Relaxed surfaces of MgCr3N4 (Cmmm)

Miller indices refer to the conventional cell with roughly a = 8.3 Å, b = 5.9 Å, c = 2.9 Å. A slab's termination, or an adsorbate's site, needn't be the most stable one. Unless it was free, the lattice is the bulk crystal's, which may come from another functional.

A (100) slab (18 Cr, 6 Mg and 24 N atoms), relaxed in RPBE with the first 24 atoms held:
48
Lattice="5.823 0 0 0 6.0297 0 0 0 24.856" pbc="T T F"
N 0.11 0 5.891
N 0.024 3.014 5.914
N 2.935 3.014 5.914
N 3.022 6.029 5.891
Cr 1.33 1.511 6.095
Cr 4.242 1.51 6.095
Cr 1.33 4.519 6.093
Cr 4.241 4.518 6.093
N 1.461 1.582 8.029
N 4.372 1.582 8.029
Cr 2.871 3.015 8.04
Cr 5.783 3.015 8.04
N 1.461 4.448 8.026
N 4.372 4.448 8.026
Mg 0.008 -0.001 8.092
Mg 2.919 -0.001 8.092
N 0.068 3.015 10.104
N 2.979 3.015 10.104
N 0.066 0 10.205
N 2.977 0 10.205
Cr 1.522 1.507 10.155
Cr 4.434 1.507 10.155
Cr 1.522 4.522 10.155
Cr 4.434 4.522 10.155
N 1.587 1.427 12.234
N 4.499 1.427 12.234
Mg 0.136 3.023 12.229
Mg 3.048 3.023 12.229
N 1.591 4.602 12.24
N 4.502 4.602 12.24
Cr 0.104 6.024 12.262
Cr 3.016 6.024 12.262
Cr 1.677 1.477 14.314
Cr 4.589 1.477 14.314
N 0.217 6.02 14.325
N 3.129 6.02 14.325
N 0.199 3.002 14.371
N 3.111 3.002 14.371
Cr 1.686 4.543 14.391
Cr 4.598 4.543 14.391
Cr 0.274 3.056 16.207
Cr 3.186 3.057 16.207
Mg 0.231 0.05 16.532
Mg 3.142 0.05 16.533
N 1.667 1.676 16.452
N 4.578 1.676 16.452
N 1.727 4.442 16.454
N 4.638 4.442 16.453

A (100) slab (18 Cr, 6 Mg and 24 N atoms), relaxed in RPBE with the first 24 atoms held:
48
Lattice="5.823 0 0 0 6.0297 0 0 0 24.856" pbc="T T F"
Mg 0.235 0.048 5.81
Mg 3.146 0.048 5.81
N 1.669 1.675 5.889
N 4.581 1.675 5.889
N 1.73 4.441 5.889
N 4.642 4.442 5.889
Cr 0.278 3.056 6.133
Cr 3.189 3.056 6.133
Cr 1.682 1.474 8.026
Cr 4.593 1.474 8.026
N 0.201 3.001 7.969
N 3.112 3.001 7.969
Cr 1.69 4.544 7.954
Cr 4.601 4.543 7.954
N 0.219 6.019 8.022
N 3.131 6.019 8.022
Cr 0.133 0 10.104
Cr 3.045 0 10.104
N 1.589 1.425 10.104
N 4.501 1.425 10.104
Mg 0.133 3.015 10.104
Mg 3.045 3.015 10.104
N 1.589 4.605 10.104
N 4.501 4.605 10.104
N 0.078 0 12.144
N 2.989 0 12.144
Cr 1.509 1.509 12.169
Cr 4.42 1.509 12.169
Cr 1.508 4.522 12.164
Cr 4.42 4.521 12.163
N 0.078 3.015 12.277
N 2.99 3.015 12.277
N 1.466 1.581 14.324
N 4.377 1.581 14.324
Cr 2.877 3.015 14.322
Cr 5.789 3.015 14.322
N 1.466 4.448 14.327
N 4.377 4.448 14.328
Mg 0.011 6.028 14.253
Mg 2.923 6.028 14.253
Cr 1.336 1.509 16.256
Cr 4.247 1.512 16.256
Cr 1.335 4.516 16.258
Cr 4.247 4.52 16.258
N 0.029 3.013 16.444
N 2.94 3.015 16.444
N 3.032 0 16.46
N 0.12 6.028 16.46
